Relaxed structures from a DFT study of interstitial Cr inside the layer in free-standing monolayer 2H-MoSe2

They can include metastable forms and reference structures, such as a clean host or a free molecule. Learned potentials proposed many of the starting structures, and made any amorphous part.

A slab (CrMo36Se72, charge -1, net moment 1 μB), relaxed in r2SCAN+rVV10:
109
Lattice="19.822 0 0 -9.911 17.1663 0 0 0 19" pbc="T T F"
Se -1.651 4.981 7.739
Se -8.073 16.105 7.736
Se 4.772 16.106 7.738
Se 3.316 1.893 7.846
Se 6.616 1.908 7.841
Se 9.904 1.907 7.842
Se 13.205 1.893 7.848
Se 1.646 4.785 7.847
Se 4.953 4.766 7.85
Se 8.26 4.771 7.843
Se 14.874 4.784 7.848
Se 3.309 7.636 7.841
Se 6.611 7.628 7.842
Se 9.909 7.628 7.843
Se 13.211 7.635 7.842
Se -3.317 7.694 7.838
Se 0.015 7.694 7.838
Se -4.946 10.495 7.833
Se -1.651 10.509 7.834
Se 1.644 10.495 7.833
Se 4.953 10.483 7.841
Se 8.26 10.494 7.849
Se 11.567 10.483 7.841
Se -6.558 13.306 7.837
Se -3.286 13.341 7.834
Se -0.016 13.342 7.834
Se 3.256 13.306 7.838
Se 6.59 13.349 7.846
Se 9.929 13.349 7.846
Se -4.891 16.193 7.837
Se -1.651 16.202 7.832
Se 1.59 16.193 7.838
Se -0.018 1.896 7.907
Se 16.538 1.896 7.908
Se 11.567 4.766 7.85
Se 8.26 16.234 7.907
Cr 18.171 0.953 9.501
Mo 4.966 2.849 9.5
Mo 11.554 2.849 9.501
Mo 1.69 2.882 9.5
Mo 8.26 2.864 9.5
Mo 14.83 2.882 9.502
Mo -1.651 3.303 9.502
Mo 3.299 5.736 9.5
Mo 6.609 5.722 9.5
Mo 9.911 5.722 9.5
Mo 13.221 5.736 9.501
Mo -3.295 5.81 9.501
Mo -0.007 5.81 9.501
Mo -4.966 8.612 9.5
Mo -1.651 8.625 9.5
Mo 1.664 8.612 9.5
Mo 4.959 8.581 9.5
Mo 8.26 8.581 9.5
Mo 11.561 8.581 9.5
Mo -6.586 11.419 9.499
Mo -3.297 11.447 9.5
Mo -0.005 11.447 9.5
Mo 3.284 11.419 9.5
Mo 6.593 11.442 9.5
Mo 9.927 11.442 9.499
Mo -8.178 14.268 9.499
Mo -4.918 14.284 9.499
Mo -1.651 14.298 9.5
Mo 1.616 14.284 9.5
Mo 4.876 14.268 9.5
Mo 8.26 14.262 9.5
Mo -9.527 16.945 9.498
Mo 6.225 16.945 9.501
Mo -6.534 17.115 9.499
Mo 3.233 17.115 9.501
Mo -3.272 17.161 9.5
Mo -0.03 17.161 9.5
Se -0.018 1.898 11.094
Se 16.538 1.897 11.095
Se 8.26 10.494 11.15
Se 8.259 16.233 11.094
Se 3.316 1.893 11.153
Se 6.616 1.907 11.158
Se 9.904 1.907 11.159
Se 13.204 1.893 11.154
Se 1.646 4.785 11.154
Se 4.953 4.766 11.15
Se 8.26 4.771 11.157
Se 11.567 4.766 11.151
Se 14.874 4.785 11.154
Se 3.309 7.636 11.159
Se 6.611 7.628 11.157
Se 9.909 7.628 11.157
Se 13.211 7.636 11.159
Se -3.318 7.694 11.163
Se 0.016 7.694 11.163
Se -4.946 10.496 11.167
Se -1.651 10.51 11.166
Se 1.644 10.495 11.167
Se 4.953 10.483 11.158
Se 11.567 10.483 11.158
Se -6.558 13.306 11.162
Se -3.286 13.342 11.165
Se -0.016 13.342 11.166
Se 3.256 13.306 11.163
Se 6.59 13.349 11.153
Se 9.93 13.349 11.152
Se -4.891 16.193 11.162
Se -1.651 16.202 11.167
Se 1.589 16.192 11.163
Se -1.651 4.982 11.264
Se -8.074 16.106 11.262
Se 4.771 16.105 11.263

A slab (CrMo36Se72, charge -1, net moment 3 μB), relaxed in HSE06:
109
Lattice="19.6876 0 0 -9.8438 17.05 0 0 0 19" pbc="T T F"
Se -1.638 4.951 7.748
Se -8.012 15.99 7.748
Se 4.735 15.99 7.748
Se 6.576 1.89 7.848
Se 9.835 1.89 7.848
Se 8.206 4.735 7.85
Se -3.293 7.641 7.844
Se 0.017 7.641 7.844
Se 3.289 7.584 7.848
Se 6.567 7.573 7.85
Se 9.844 7.573 7.85
Se 13.123 7.584 7.848
Se -4.91 10.421 7.84
Se -1.638 10.436 7.841
Se 1.633 10.421 7.84
Se 4.918 10.407 7.848
Se 11.493 10.407 7.848
Se -6.509 13.211 7.844
Se -3.262 13.248 7.841
Se -0.015 13.248 7.841
Se 3.233 13.211 7.844
Se -4.854 16.078 7.844
Se -1.638 16.088 7.84
Se 1.578 16.078 7.844
Se 0.015 1.898 7.912
Se 3.305 1.877 7.855
Se 13.106 1.877 7.855
Se 16.396 1.899 7.911
Se 4.924 4.732 7.857
Se 11.487 4.732 7.856
Se 1.642 4.757 7.855
Se 14.769 4.757 7.855
Se 8.206 10.416 7.856
Se 6.543 13.246 7.855
Se 9.868 13.246 7.855
Se 8.206 16.084 7.912
Cr 18.049 0.943 9.5
Mo 4.94 2.827 9.5
Mo 8.206 2.841 9.5
Mo 11.471 2.827 9.5
Mo 1.696 2.868 9.5
Mo 14.715 2.868 9.5
Mo -1.638 3.269 9.5
Mo 3.282 5.699 9.5
Mo 6.567 5.681 9.5
Mo 9.844 5.681 9.5
Mo 13.129 5.699 9.5
Mo -3.272 5.772 9.5
Mo -0.005 5.772 9.5
Mo 4.927 8.52 9.5
Mo 8.206 8.518 9.5
Mo 11.484 8.52 9.5
Mo -4.931 8.552 9.5
Mo -1.638 8.566 9.5
Mo 1.654 8.552 9.5
Mo -6.539 11.338 9.5
Mo 3.263 11.338 9.5
Mo -3.273 11.367 9.5
Mo -0.004 11.367 9.5
Mo 6.548 11.355 9.5
Mo 9.864 11.355 9.5
Mo 8.206 14.144 9.5
Mo -8.117 14.164 9.5
Mo -4.881 14.183 9.5
Mo -1.638 14.197 9.5
Mo 1.605 14.183 9.5
Mo 4.841 14.164 9.5
Mo -9.468 16.831 9.5
Mo 6.191 16.83 9.5
Mo -6.483 16.994 9.5
Mo -3.247 17.041 9.5
Mo -0.03 17.041 9.5
Mo 3.207 16.994 9.5
Se 0.015 1.898 11.088
Se 3.304 1.877 11.145
Se 13.107 1.877 11.145
Se 16.396 1.899 11.088
Se 4.924 4.732 11.143
Se 11.487 4.732 11.143
Se 1.642 4.757 11.145
Se 14.769 4.757 11.145
Se 8.206 10.416 11.143
Se 6.543 13.246 11.145
Se 9.868 13.246 11.145
Se 8.206 16.084 11.088
Se 6.576 1.89 11.152
Se 9.835 1.89 11.152
Se 8.206 4.735 11.15
Se -3.293 7.641 11.156
Se 0.017 7.641 11.156
Se 3.289 7.584 11.152
Se 6.567 7.573 11.15
Se 9.844 7.573 11.15
Se 13.123 7.584 11.152
Se -4.91 10.421 11.16
Se -1.638 10.436 11.159
Se 1.633 10.421 11.16
Se 4.918 10.407 11.152
Se 11.493 10.407 11.152
Se -6.509 13.211 11.156
Se -3.262 13.248 11.159
Se -0.015 13.248 11.159
Se 3.233 13.211 11.156
Se -4.854 16.078 11.156
Se -1.638 16.088 11.16
Se 1.578 16.078 11.156
Se -1.638 4.951 11.252
Se -8.012 15.99 11.252
Se 4.735 15.99 11.252

A slab (CrMo36Se72, charge -1, net moment 1 μB), relaxed in HSE06:
109
Lattice="19.6876 0 0 -9.8438 17.05 0 0 0 19" pbc="T T F"
Se -1.641 4.956 7.749
Se -8.011 15.992 7.747
Se 4.731 15.993 7.747
Se 6.572 1.894 7.849
Se 9.835 1.894 7.849
Se -3.296 7.646 7.844
Se 0.015 7.646 7.844
Se 3.286 7.586 7.848
Se 6.565 7.576 7.85
Se 13.121 7.586 7.849
Se -4.912 10.425 7.84
Se -1.64 10.439 7.841
Se 1.631 10.425 7.839
Se 4.917 10.411 7.848
Se 11.489 10.411 7.849
Se -6.511 13.214 7.844
Se 3.23 13.214 7.843
Se -3.264 13.251 7.841
Se -0.017 13.251 7.841
Se -4.855 16.081 7.844
Se -1.64 16.092 7.84
Se 1.575 16.082 7.844
Se -0.012 1.886 7.919
Se 3.296 1.879 7.855
Se 13.11 1.88 7.855
Se 16.42 1.888 7.918
Se 4.919 4.734 7.857
Se 8.203 4.739 7.85
Se 11.487 4.735 7.857
Se 1.635 4.756 7.855
Se 14.771 4.756 7.856
Se 9.842 7.576 7.85
Se 8.203 10.422 7.856
Se 6.542 13.256 7.854
Se 9.864 13.256 7.854
Se 8.205 16.118 7.918
Cr 18.047 0.947 9.5
Mo 4.934 2.83 9.5
Mo 8.203 2.845 9.5
Mo 11.473 2.83 9.5
Mo 1.683 2.866 9.5
Mo 14.724 2.865 9.5
Mo -1.64 3.28 9.501
Mo 3.277 5.699 9.5
Mo 6.564 5.684 9.5
Mo 9.842 5.684 9.5
Mo 13.129 5.699 9.501
Mo -3.275 5.777 9.501
Mo -0.006 5.777 9.501
Mo 4.925 8.523 9.5
Mo 8.203 8.523 9.5
Mo 11.481 8.523 9.5
Mo -4.933 8.556 9.501
Mo -1.64 8.569 9.501
Mo 1.652 8.556 9.5
Mo -6.541 11.341 9.5
Mo 3.261 11.341 9.5
Mo -3.275 11.37 9.5
Mo -0.006 11.37 9.5
Mo 6.547 11.362 9.499
Mo 9.86 11.362 9.5
Mo -8.119 14.167 9.499
Mo -4.883 14.186 9.5
Mo -1.64 14.201 9.5
Mo 1.603 14.186 9.5
Mo 4.838 14.167 9.499
Mo 8.203 14.16 9.499
Mo -9.464 16.832 9.498
Mo 6.184 16.831 9.5
Mo -6.484 16.997 9.5
Mo -3.248 17.044 9.5
Mo -0.032 17.044 9.5
Mo 3.204 16.998 9.5
Se -0.013 1.888 11.082
Se 3.296 1.879 11.145
Se 13.111 1.88 11.145
Se 16.42 1.887 11.082
Se 4.919 4.735 11.143
Se 11.487 4.735 11.144
Se 1.635 4.756 11.145
Se 14.771 4.756 11.146
Se 8.203 10.422 11.143
Se 6.543 13.256 11.144
Se 9.863 13.256 11.144
Se 8.203 16.117 11.081
Se 6.572 1.894 11.152
Se 9.835 1.894 11.152
Se 8.203 4.739 11.151
Se -3.296 7.646 11.157
Se 0.015 7.646 11.157
Se 3.286 7.586 11.151
Se 6.565 7.576 11.15
Se 9.841 7.576 11.15
Se 13.12 7.586 11.152
Se -4.912 10.425 11.161
Se -1.64 10.44 11.159
Se 1.632 10.425 11.16
Se 4.918 10.411 11.151
Se 11.489 10.412 11.152
Se -6.512 13.215 11.156
Se 3.231 13.214 11.156
Se -3.264 13.251 11.159
Se -0.017 13.251 11.159
Se -4.855 16.081 11.157
Se -1.64 16.092 11.161
Se 1.575 16.082 11.156
Se -1.641 4.957 11.253
Se -8.013 15.993 11.252
Se 4.731 15.992 11.252

A slab (CrMo36Se72, charge -1, net moment 1 μB), relaxed in HSE06:
109
Lattice="19.6876 0 0 -9.8438 17.05 0 0 0 19" pbc="T T F"
Se -1.643 4.959 7.747
Se -8.015 15.993 7.748
Se 4.73 15.993 7.749
Se 6.57 1.895 7.848
Se 9.833 1.895 7.848
Se 8.201 4.74 7.85
Se -3.298 7.647 7.844
Se 0.013 7.647 7.844
Se 3.284 7.587 7.848
Se 6.563 7.577 7.85
Se 13.118 7.587 7.849
Se -4.915 10.426 7.84
Se -1.643 10.44 7.841
Se 1.629 10.426 7.84
Se 4.915 10.412 7.849
Se 11.487 10.412 7.849
Se -6.514 13.215 7.844
Se 3.228 13.215 7.844
Se -3.266 13.252 7.841
Se -0.019 13.252 7.841
Se -4.858 16.082 7.844
Se -1.643 16.092 7.839
Se 1.573 16.082 7.844
Se -0.016 1.89 7.918
Se 3.294 1.88 7.854
Se 13.109 1.88 7.855
Se 16.418 1.89 7.918
Se 4.918 4.736 7.856
Se 11.485 4.735 7.857
Se 1.633 4.757 7.854
Se 14.769 4.757 7.855
Se 9.839 7.577 7.85
Se 8.201 10.423 7.857
Se 6.541 13.256 7.856
Se 9.861 13.256 7.856
Se 8.202 16.117 7.917
Cr 18.045 0.948 9.5
Mo 4.932 2.831 9.499
Mo 8.201 2.846 9.5
Mo 11.471 2.831 9.5
Mo 1.681 2.867 9.499
Mo 14.722 2.866 9.5
Mo -1.643 3.28 9.497
Mo 3.275 5.7 9.499
Mo 6.562 5.685 9.5
Mo 9.84 5.685 9.5
Mo 13.127 5.7 9.5
Mo -3.277 5.778 9.499
Mo -0.008 5.777 9.499
Mo 4.923 8.524 9.5
Mo 8.201 8.523 9.5
Mo 11.479 8.524 9.5
Mo -4.935 8.557 9.5
Mo -1.643 8.57 9.5
Mo 1.65 8.556 9.5
Mo -6.544 11.342 9.5
Mo 3.258 11.342 9.5
Mo -3.277 11.371 9.5
Mo -0.008 11.371 9.5
Mo 6.545 11.363 9.501
Mo 9.858 11.363 9.501
Mo -8.121 14.168 9.5
Mo -4.886 14.187 9.5
Mo -1.643 14.202 9.5
Mo 1.6 14.187 9.5
Mo 4.836 14.168 9.501
Mo 8.201 14.161 9.501
Mo -9.467 16.832 9.5
Mo 6.181 16.832 9.502
Mo -6.487 16.999 9.5
Mo -3.251 17.045 9.5
Mo -0.034 17.045 9.5
Mo 3.201 16.998 9.5
Se -0.014 1.887 11.082
Se 3.294 1.881 11.144
Se 13.108 1.881 11.145
Se 16.415 1.886 11.082
Se 4.918 4.735 11.143
Se 8.201 4.739 11.15
Se 11.485 4.735 11.143
Se 1.633 4.757 11.144
Se 14.769 4.757 11.145
Se 8.201 10.422 11.144
Se 6.541 13.256 11.146
Se 9.862 13.256 11.146
Se 8.2 16.118 11.082
Se 6.57 1.895 11.151
Se 9.833 1.895 11.151
Se -3.298 7.646 11.156
Se 0.013 7.646 11.156
Se 3.284 7.586 11.151
Se 6.563 7.577 11.15
Se 9.839 7.577 11.15
Se 13.119 7.586 11.152
Se -4.914 10.426 11.161
Se -1.643 10.44 11.159
Se 1.629 10.425 11.16
Se 4.915 10.412 11.152
Se 11.487 10.412 11.152
Se -6.513 13.215 11.156
Se 3.228 13.215 11.156
Se -3.266 13.252 11.159
Se -0.019 13.252 11.159
Se -4.858 16.083 11.156
Se -1.643 16.093 11.16
Se 1.572 16.082 11.156
Se -1.642 4.956 11.251
Se -8.014 15.994 11.252
Se 4.728 15.993 11.253

A slab (CrMo36Se72, charge -2, net moment 4 μB), relaxed in r2SCAN+rVV10:
109
Lattice="19.822 0 0 -9.911 17.1663 0 0 0 19" pbc="T T F"
Se -1.642 4.981 7.736
Se -8.071 16.114 7.736
Se 4.751 16.093 7.731
Se 3.32 1.899 7.847
Se 6.617 1.909 7.842
Se 9.904 1.906 7.843
Se 1.654 4.786 7.847
Se 4.96 4.77 7.849
Se 8.266 4.773 7.845
Se 3.311 7.636 7.842
Se 6.615 7.632 7.845
Se 9.916 7.631 7.846
Se 13.217 7.637 7.843
Se -3.313 7.7 7.834
Se 0.016 7.692 7.84
Se -4.945 10.496 7.834
Se -1.654 10.508 7.834
Se 1.638 10.489 7.834
Se 4.952 10.483 7.843
Se 11.571 10.488 7.843
Se -6.551 13.307 7.834
Se -3.289 13.34 7.833
Se -0.027 13.335 7.833
Se 3.239 13.298 7.838
Se -4.894 16.194 7.84
Se -1.659 16.2 7.834
Se 1.573 16.181 7.838
Se -0.01 1.901 7.91
Se 13.201 1.88 7.853
Se 16.528 1.89 7.911
Se 11.576 4.764 7.851
Se 14.89 4.789 7.854
Se 8.263 10.502 7.851
Se 6.578 13.351 7.853
Se 9.941 13.36 7.854
Se 8.249 16.228 7.91
Cr 18.162 0.949 9.5
Mo 11.551 2.848 9.5
Mo 1.696 2.885 9.5
Mo 4.97 2.855 9.5
Mo 8.261 2.864 9.5
Mo 14.826 2.88 9.5
Mo -1.649 3.304 9.5
Mo 3.307 5.737 9.5
Mo 6.615 5.725 9.5
Mo 9.92 5.722 9.5
Mo 13.227 5.739 9.5
Mo -3.264 5.827 9.5
Mo -0.001 5.804 9.5
Mo -4.959 8.615 9.5
Mo -1.653 8.628 9.5
Mo 1.664 8.609 9.5
Mo 4.96 8.582 9.5
Mo 8.264 8.589 9.5
Mo 11.569 8.586 9.5
Mo -6.582 11.424 9.5
Mo -3.298 11.447 9.5
Mo -0.01 11.443 9.5
Mo 3.277 11.412 9.5
Mo 6.591 11.439 9.5
Mo 9.932 11.445 9.5
Mo -8.149 14.286 9.5
Mo -4.917 14.28 9.5
Mo -1.657 14.295 9.5
Mo 1.598 14.273 9.5
Mo 4.846 14.27 9.5
Mo 8.256 14.259 9.5
Mo -9.527 16.946 9.5
Mo 6.198 16.929 9.5
Mo -6.537 17.123 9.5
Mo 3.22 17.086 9.5
Mo -3.275 17.162 9.5
Mo -0.041 17.158 9.5
Se -0.01 1.901 11.091
Se 13.201 1.88 11.147
Se 16.528 1.89 11.09
Se 11.576 4.764 11.149
Se 14.89 4.789 11.146
Se 8.263 10.502 11.149
Se 6.578 13.351 11.147
Se 9.941 13.36 11.146
Se 8.249 16.228 11.09
Se 3.32 1.899 11.153
Se 6.617 1.909 11.158
Se 9.904 1.906 11.157
Se 1.654 4.786 11.153
Se 4.96 4.77 11.151
Se 8.266 4.772 11.155
Se 3.311 7.636 11.158
Se 6.615 7.632 11.155
Se 9.916 7.631 11.154
Se 13.217 7.637 11.157
Se -3.313 7.7 11.167
Se 0.016 7.692 11.16
Se -4.945 10.496 11.166
Se -1.654 10.509 11.167
Se 1.638 10.49 11.166
Se 4.952 10.484 11.157
Se 11.571 10.488 11.157
Se -6.551 13.308 11.166
Se -3.289 13.34 11.166
Se -0.027 13.335 11.167
Se 3.239 13.298 11.162
Se -4.894 16.194 11.16
Se -1.659 16.2 11.166
Se 1.573 16.181 11.162
Se -1.642 4.981 11.264
Se -8.071 16.114 11.264
Se 4.751 16.093 11.269

A slab (CrMo36Se72, charge -2, net moment 2 μB), relaxed in r2SCAN+rVV10:
109
Lattice="19.822 0 0 -9.911 17.1663 0 0 0 19" pbc="T T F"
Se -1.665 4.998 7.735
Se -8.068 16.086 7.735
Se 4.78 16.11 7.736
Se 6.614 1.902 7.843
Se 9.905 1.905 7.842
Se 13.208 1.892 7.847
Se 8.253 4.767 7.845
Se 14.87 4.788 7.846
Se 3.302 7.638 7.843
Se 6.603 7.624 7.845
Se 9.904 7.625 7.844
Se 13.208 7.635 7.843
Se -3.32 7.705 7.838
Se 0.01 7.71 7.835
Se -4.945 10.496 7.833
Se -1.649 10.518 7.832
Se 1.645 10.503 7.833
Se 4.951 10.486 7.841
Se 11.564 10.481 7.842
Se -6.55 13.299 7.838
Se -3.278 13.339 7.832
Se -0.012 13.344 7.833
Se 3.259 13.312 7.838
Se 9.929 13.343 7.845
Se 6.592 13.352 7.847
Se -4.881 16.18 7.834
Se -1.644 16.2 7.833
Se 1.595 16.193 7.837
Se -0.02 1.896 7.908
Se 3.311 1.871 7.854
Se 16.542 1.903 7.913
Se 1.625 4.793 7.853
Se 4.938 4.758 7.853
Se 11.563 4.763 7.851
Se 8.255 10.492 7.851
Se 8.267 16.235 7.912
Cr 18.191 0.965 9.501
Mo 4.963 2.838 9.5
Mo 11.552 2.846 9.5
Mo 1.695 2.888 9.5
Mo 8.26 2.859 9.5
Mo 14.832 2.887 9.5
Mo -1.665 3.324 9.5
Mo 3.288 5.74 9.5
Mo 6.599 5.717 9.5
Mo 9.906 5.719 9.5
Mo 13.216 5.735 9.5
Mo -3.303 5.821 9.5
Mo -0.041 5.836 9.5
Mo -4.97 8.616 9.5
Mo -1.65 8.642 9.5
Mo 1.66 8.623 9.5
Mo 4.955 8.584 9.5
Mo 8.254 8.579 9.5
Mo 11.557 8.579 9.5
Mo -6.586 11.415 9.5
Mo -3.294 11.45 9.5
Mo 3.285 11.425 9.5
Mo 6.589 11.442 9.5
Mo 9.923 11.437 9.5
Mo -0.004 11.453 9.5
Mo -8.174 14.255 9.5
Mo -4.904 14.277 9.5
Mo -1.646 14.297 9.5
Mo 1.618 14.286 9.5
Mo 4.876 14.277 9.5
Mo 8.264 14.261 9.5
Mo -9.517 16.922 9.5
Mo 6.234 16.951 9.5
Mo -6.528 17.072 9.5
Mo 3.239 17.109 9.5
Mo -3.265 17.153 9.5
Mo -0.025 17.159 9.5
Se -0.02 1.896 11.093
Se 3.311 1.871 11.146
Se 16.542 1.903 11.089
Se 1.626 4.793 11.148
Se 4.938 4.758 11.147
Se 11.563 4.763 11.149
Se 8.255 10.492 11.149
Se 8.267 16.234 11.089
Se 6.614 1.901 11.157
Se 9.905 1.905 11.158
Se 13.208 1.892 11.153
Se 8.253 4.767 11.155
Se 14.87 4.788 11.155
Se 3.303 7.638 11.157
Se 6.603 7.624 11.155
Se 9.904 7.625 11.156
Se 13.208 7.635 11.157
Se -3.32 7.706 11.162
Se 0.01 7.71 11.165
Se -4.945 10.496 11.166
Se -1.649 10.518 11.168
Se 1.645 10.503 11.167
Se 4.951 10.486 11.158
Se 11.564 10.481 11.157
Se -6.55 13.299 11.161
Se -3.278 13.339 11.167
Se -0.012 13.344 11.167
Se 3.259 13.312 11.162
Se 9.93 13.343 11.154
Se 6.592 13.352 11.153
Se -4.88 16.18 11.165
Se -1.644 16.2 11.167
Se 1.595 16.193 11.163
Se -1.665 4.998 11.265
Se -8.068 16.086 11.265
Se 4.78 16.11 11.264

A slab (CrMo36Se72, charge -2), relaxed in r2SCAN+rVV10:
109
Lattice="19.822 0 0 -9.911 17.1663 0 0 0 19" pbc="T T F"
Se -1.657 4.974 7.736
Se -8.082 16.101 7.729
Se 4.748 16.092 7.744
Se 3.324 1.895 7.836
Se 6.618 1.907 7.839
Se 9.904 1.906 7.841
Se 13.202 1.885 7.843
Se 1.651 4.793 7.841
Se 8.263 4.774 7.842
Se 3.308 7.639 7.844
Se 6.613 7.631 7.844
Se 9.911 7.631 7.844
Se 13.216 7.634 7.844
Se -3.313 7.696 7.837
Se 0.013 7.691 7.842
Se -4.945 10.496 7.832
Se -1.652 10.51 7.833
Se 1.64 10.493 7.833
Se 4.951 10.484 7.845
Se 11.566 10.49 7.844
Se -6.555 13.308 7.834
Se -3.286 13.339 7.831
Se -0.024 13.336 7.831
Se 3.245 13.301 7.839
Se 6.581 13.35 7.846
Se -4.893 16.192 7.836
Se -1.654 16.199 7.829
Se 1.579 16.185 7.837
Se 16.516 1.817 7.908
Se -0.006 1.903 7.94
Se 4.953 4.769 7.852
Se 11.574 4.764 7.851
Se 14.887 4.77 7.851
Se 8.26 10.503 7.854
Se 9.921 13.367 7.851
Se 8.187 16.252 7.909
Cr 18.206 0.973 9.502
Mo 4.971 2.847 9.497
Mo 11.555 2.844 9.499
Mo 1.715 2.898 9.5
Mo 8.261 2.866 9.498
Mo 14.832 2.86 9.501
Mo -1.61 3.316 9.506
Mo 3.299 5.742 9.502
Mo 6.613 5.725 9.5
Mo 9.914 5.723 9.5
Mo 13.23 5.732 9.499
Mo -3.284 5.82 9.502
Mo -0.008 5.808 9.504
Mo -4.962 8.616 9.501
Mo -1.652 8.632 9.502
Mo 1.663 8.616 9.502
Mo 4.96 8.582 9.502
Mo 8.262 8.585 9.501
Mo 11.563 8.583 9.5
Mo -6.582 11.422 9.5
Mo -3.296 11.448 9.5
Mo -0.009 11.446 9.501
Mo 3.277 11.416 9.502
Mo 6.589 11.446 9.502
Mo 9.927 11.452 9.502
Mo -8.165 14.273 9.498
Mo -4.913 14.28 9.498
Mo -1.654 14.296 9.499
Mo 1.601 14.276 9.5
Mo 4.861 14.265 9.502
Mo 8.242 14.276 9.502
Mo 6.219 16.942 9.502
Mo -9.494 16.976 9.494
Mo -6.534 17.115 9.496
Mo 3.222 17.104 9.5
Mo -3.27 17.16 9.497
Mo -0.037 17.157 9.498
Se 16.516 1.825 11.095
Se -0.007 1.905 11.059
Se 4.954 4.766 11.147
Se 11.574 4.763 11.147
Se 14.886 4.77 11.15
Se 8.261 10.502 11.15
Se 8.179 16.255 11.095
Se 3.324 1.894 11.158
Se 6.618 1.906 11.156
Se 9.903 1.906 11.156
Se 13.201 1.885 11.156
Se 1.652 4.792 11.164
Se 8.263 4.772 11.156
Se 3.309 7.638 11.16
Se 6.614 7.629 11.158
Se 9.912 7.629 11.157
Se 13.216 7.632 11.157
Se -3.315 7.697 11.166
Se 0.013 7.692 11.163
Se -4.945 10.497 11.168
Se -1.653 10.512 11.169
Se 1.639 10.494 11.171
Se 4.951 10.485 11.159
Se 11.568 10.49 11.157
Se -6.554 13.31 11.163
Se -3.286 13.341 11.167
Se -0.025 13.338 11.169
Se 3.243 13.301 11.164
Se 6.582 13.352 11.158
Se 9.923 13.368 11.15
Se -4.894 16.193 11.158
Se -1.656 16.2 11.167
Se 1.578 16.186 11.162
Se -1.66 4.977 11.271
Se -8.083 16.106 11.264
Se 4.746 16.093 11.258

A slab (CrMo36Se72, net moment 6 μB), relaxed in r2SCAN+rVV10:
109
Lattice="19.822 0 0 -9.911 17.1663 0 0 0 19" pbc="T T F"
Cr 0.002 0 6.988
Se 0.001 1.964 8.635
Se -8.21 16.185 8.636
Se 8.211 16.185 8.635
Se 3.323 1.918 8.672
Se 6.616 1.909 8.692
Se 9.912 1.908 8.696
Se 13.208 1.91 8.693
Se 16.5 1.919 8.672
Se -1.659 4.785 8.685
Se 1.66 4.784 8.685
Se 4.962 4.774 8.692
Se 8.261 4.769 8.696
Se 11.562 4.769 8.696
Se 14.861 4.774 8.693
Se -3.305 7.633 8.695
Se 0 7.633 8.693
Se 3.305 7.633 8.695
Se 6.608 7.629 8.695
Se 9.911 7.627 8.696
Se 13.214 7.629 8.695
Se -4.953 10.487 8.694
Se -1.651 10.491 8.695
Se 1.651 10.491 8.696
Se 4.953 10.487 8.695
Se 8.257 10.482 8.692
Se 11.564 10.482 8.692
Se -6.597 13.337 8.684
Se -3.3 13.35 8.692
Se 3.301 13.35 8.694
Se 6.598 13.337 8.685
Se 9.911 13.329 8.671
Se 0.001 13.351 8.696
Se -4.937 16.211 8.685
Se -1.647 16.212 8.695
Se 1.649 16.212 8.695
Se 4.939 16.212 8.686
Mo 0.001 0 10.291
Mo 3.316 0.012 10.332
Mo 6.613 0.001 10.349
Mo 16.508 0.013 10.333
Mo 1.669 2.865 10.333
Mo 4.962 2.864 10.346
Mo 14.862 2.865 10.347
Mo 18.154 2.865 10.333
Mo -3.307 5.726 10.35
Mo 0.001 5.722 10.344
Mo 3.308 5.725 10.349
Mo -6.606 11.439 10.349
Mo 6.606 11.439 10.35
Mo 9.911 11.437 10.346
Mo -4.956 14.305 10.344
Mo 4.957 14.306 10.345
Mo 8.265 14.289 10.333
Mo 11.558 14.288 10.333
Mo 9.912 0 10.354
Mo 13.211 0.001 10.351
Mo 8.262 2.862 10.353
Mo 11.562 2.862 10.354
Mo 6.61 5.723 10.353
Mo 9.911 5.722 10.354
Mo 13.213 5.724 10.353
Mo -4.956 8.583 10.353
Mo -1.652 8.584 10.352
Mo 1.652 8.583 10.353
Mo 4.956 8.582 10.354
Mo 8.259 8.58 10.353
Mo 11.563 8.581 10.353
Mo -3.304 11.444 10.352
Mo 0 11.444 10.354
Mo 3.304 11.444 10.353
Mo -1.651 14.305 10.352
Mo 1.652 14.306 10.353
Se 0.001 1.893 11.964
Se 3.306 1.907 11.996
Se 6.608 1.908 12.008
Se 9.912 1.908 12.012
Se 13.216 1.909 12.008
Se 16.518 1.909 11.997
Se -1.652 4.762 12
Se 1.654 4.761 12
Se 4.957 4.767 12.007
Se 8.26 4.768 12.011
Se 11.563 4.769 12.012
Se 14.866 4.769 12.008
Se -3.304 7.63 12.01
Se 0 7.625 12.007
Se 3.304 7.628 12.01
Se 6.608 7.629 12.011
Se 9.911 7.629 12.011
Se 13.214 7.63 12.011
Se -4.956 10.491 12.01
Se -1.652 10.491 12.01
Se 1.652 10.49 12.011
Se 4.956 10.49 12.01
Se 8.26 10.489 12.008
Se 11.562 10.49 12.007
Se 9.911 13.35 11.996
Se -6.614 13.354 11.999
Se -3.307 13.354 12.007
Se 0 13.352 12.01
Se 3.308 13.354 12.008
Se 6.615 13.354 12
Se -8.272 16.22 11.963
Se -4.961 16.216 11.999
Se -1.652 16.213 12.01
Se 1.653 16.213 12.011
Se 4.962 16.217 12
Se 8.273 16.22 11.964
